Relaxed structures: Fm-3m VN(100) on Pm-3m PaIr3(100)

2 cells of VN(100) on 1 of PaIr3(100), with [010] along [010]; the film is strained by −1.2% and −1.2% in the plane and +0.9% along its normal. The learned potential PET-MAD placed the film on the substrate, for up to three pairs of terminations. DFT then relaxed up to 6 Å on each side of the interface, with the rest of the substrate held and the rest of the film rigid, and the same atoms of each slab alone.

The interface (9 Ir, 12 N, 3 Pa and 12 V atoms), relaxed in r2SCAN+rVV10:
36
Lattice="4.0493 0 0 0 4.0493 0 0 0 35.84" pbc="T T F"
Pa 0.004 4.042 6.569
Ir 2.026 2.017 6.749
Ir 0.004 2.021 8.669
Ir 2.026 4.046 8.669
Ir 2.023 2.023 10.709
Pa 4.042 4.044 10.721
Ir 4.045 2.022 12.726
Ir 2.02 4.046 12.726
Ir 2.02 2.022 14.755
Pa 4.044 4.045 14.769
Ir 4.039 2.021 16.806
Ir 2.019 4.04 16.806
V 2.019 2.023 18.631
N 2.041 0.016 18.874
N 0.009 2.049 18.872
V 0.012 0.023 19.069
N 2.018 2.027 20.77
N 0.068 0.08 21.019
V 3.998 2.119 21.012
V 2.107 4.005 21.013
V 2.174 2.191 22.877
N 2.055 0.14 23.017
N 0.124 2.069 23.016
V 0.009 0.022 23.128
N 0.072 0.091 25.06
V 2.097 0.091 25.06
V 0.072 2.116 25.06
N 2.097 2.116 25.06
N 2.102 0.086 27.101
N 0.077 2.111 27.101
V 0.076 0.086 27.23
V 2.1 2.11 27.23
V 2.094 0.092 29.034
V 0.07 2.117 29.034
N 0.074 0.093 29.295
N 2.098 2.118 29.295

The strained slab of Fm-3m VN(100) alone (12 N and 12 V atoms), relaxed in r2SCAN+rVV10:
24
Lattice="4.0493 0 0 0 4.0493 0 0 0 24" pbc="T T F"
N 2.026 0.037 6.734
N 0.013 2.07 6.737
V 4.036 0.056 7.029
V 2.052 2.054 7.028
V 2.117 0.104 8.866
V 3.976 1.989 8.866
N 1.976 2.109 8.941
N 0.067 4.034 8.942
N 2.068 0.07 10.955
N 4.022 2.022 10.956
V 1.976 2.114 11.054
V 0.065 4.024 11.052
N 0.008 0.031 13.025
V 2.032 0.031 13.025
V 0.008 2.056 13.025
N 2.032 2.056 13.025
N 2.037 0.027 15.066
N 0.012 2.051 15.066
V 0.011 0.026 15.195
V 2.036 2.05 15.195
V 2.03 0.032 16.998
V 0.005 2.057 16.998
N 0.009 0.033 17.26
N 2.034 2.058 17.26

The interface (9 Ir, 12 N, 3 Pa and 12 V atoms), relaxed in r2SCAN+rVV10:
36
Lattice="4.0493 0 0 0 4.0493 0 0 0 35.84" pbc="T T F"
Ir 0.011 2.03 6.514
Ir 2.032 4.042 6.512
Pa 0.004 0.002 8.337
Ir 2.031 2.026 8.444
Ir 2.026 0 10.448
Ir 0.003 2.026 10.447
Pa 0.002 0.001 12.437
Ir 2.026 2.025 12.47
Ir 2.028 0.001 14.479
Ir 0.002 2.027 14.479
Pa 0.008 0.009 16.432
Ir 2.032 2.033 16.662
N 0.014 0.013 18.736
N 1.983 1.979 18.736
V 3.982 2.067 19.057
V 2.065 3.976 19.055
V 3.939 3.928 20.833
V 2.018 2.009 20.943
N 4.026 1.921 20.991
N 1.931 4.018 20.99
N 1.96 1.953 22.977
N 4.009 4.003 22.974
V 3.978 1.994 23.09
V 2 3.972 23.093
V 1.969 1.965 25.065
N 3.994 1.965 25.065
N 1.969 3.99 25.065
V 3.994 3.99 25.065
N 1.974 1.961 27.106
N 3.999 3.985 27.106
V 3.998 1.96 27.236
V 1.973 3.985 27.236
V 1.967 1.966 29.039
V 3.991 3.991 29.039
N 3.996 1.967 29.3
N 1.971 3.992 29.3

The interface (9 Ir, 12 N, 3 Pa and 12 V atoms), relaxed in r2SCAN+rVV10:
36
Lattice="4.0493 0 0 0 4.0493 0 0 0 38.4" pbc="T T F"
Ir 0.003 2.014 7.18
Pa 4.048 4.042 8.799
Ir 2.024 2.019 9.011
Ir 0.001 2.025 10.958
Ir 2.025 4.048 11.009
Pa 0 0 13.004
Ir 2.025 2.025 13.004
Ir 0.001 2.018 15.009
Ir 2.026 4.047 15.03
Ir 2.025 1.982 16.974
Pa 0.001 3.964 17.117
Ir 2.025 0.324 18.984
N 0.006 2.135 20.751
V 2.033 2.2 20.764
V 0.002 0.084 20.88
N 2.029 0.123 20.982
V 0.018 2.128 22.763
N 2.033 2.155 22.842
N 4.033 0.107 22.868
V 1.964 0.172 23.113
N 4.04 2.154 24.911
V 0.159 0.169 25.012
V 1.979 1.988 25.003
N 2.154 4.039 25.025
N 0.049 0.076 26.996
V 2.074 0.076 26.996
V 0.049 2.101 26.996
N 2.074 2.101 26.996
N 2.078 0.072 29.037
N 0.054 2.097 29.037
V 0.053 0.071 29.167
V 2.077 2.096 29.167
V 2.071 0.078 30.97
V 0.047 2.102 30.97
N 0.051 0.079 31.231
N 2.075 2.103 31.231
